Relaxed point defects in Y2ScTiGe2 (Cm)

Each is one defect in a periodic cell, named by the atoms that it adds and removes. Nearby atoms may have rearranged, and its site needn't be the most stable one. Unless it was free, the lattice is the bulk crystal's, which may come from another functional.

One interstitial N atom (Ge16NSc8Ti8Y16, net moment 19 μB), relaxed in r2SCAN with the lattice free:
49
Lattice="-5.8988 -2.0816 -7.9778 8.0252 -6.2442 -0.0084 -2.1266 -8.3257 7.9861" pbc="T T T"
Ti -3.247 -4.17 -7.164
Y -0.551 -6.26 -6.566
Ge -5.627 -4.203 -5.855
Ti -3.687 -6.277 -5.5
Ti -3.719 -2.091 -5.399
Ge -1.816 -8.34 -4.811
Ge -1.833 -4.201 -4.833
Y 1.246 -8.339 -3.995
Y -6.899 -6.257 -4.002
Sc -4.243 -8.321 -3.402
N 3.755 -8.338 -3.354
Sc 3.773 -6.215 -3.41
Sc -4.258 -4.215 -3.407
Y -1.775 -2.096 -2.663
Y -1.658 -10.423 -2.622
Y -1.655 -6.255 -2.62
Ge 1.311 -10.441 -1.759
Ge -6.703 -8.341 -1.772
Ge 1.312 -6.234 -1.758
Sc 3.206 -8.337 -1.286
Sc -4.855 -10.42 -1.177
Sc -4.857 -6.27 -1.143
Sc 3.161 -4.159 -1.147
Ge -2.966 -12.497 -0.777
Ge -2.95 -8.342 -0.78
Ge 5.071 -6.229 -0.761
Ge -2.96 -4.201 -0.753
Y 0.017 -12.498 -0.016
Y -7.991 -10.421 0.006
Y 0.043 -8.339 -0.016
Y 0.017 -4.174 -0.021
Ti 2.652 -10.41 0.818
Ti -5.368 -8.34 0.82
Ti 2.663 -6.266 0.824
Y -2.702 -10.416 1.421
Y 5.331 -8.335 1.394
Y -2.677 -6.258 1.417
Ge 0.28 -14.554 2.127
Ge 0.278 -10.418 2.143
Ge 0.289 -6.257 2.144
Ti 2.206 -12.48 2.48
Ti 2.198 -8.338 2.538
Ge 4.055 -10.417 3.156
Ge -3.958 -8.31 3.157
Y -1.003 -12.495 3.978
Y -0.995 -8.341 3.974
Sc 1.64 -10.437 4.575
Y 4.238 -12.495 5.363
Ge -0.832 -10.416 6.199
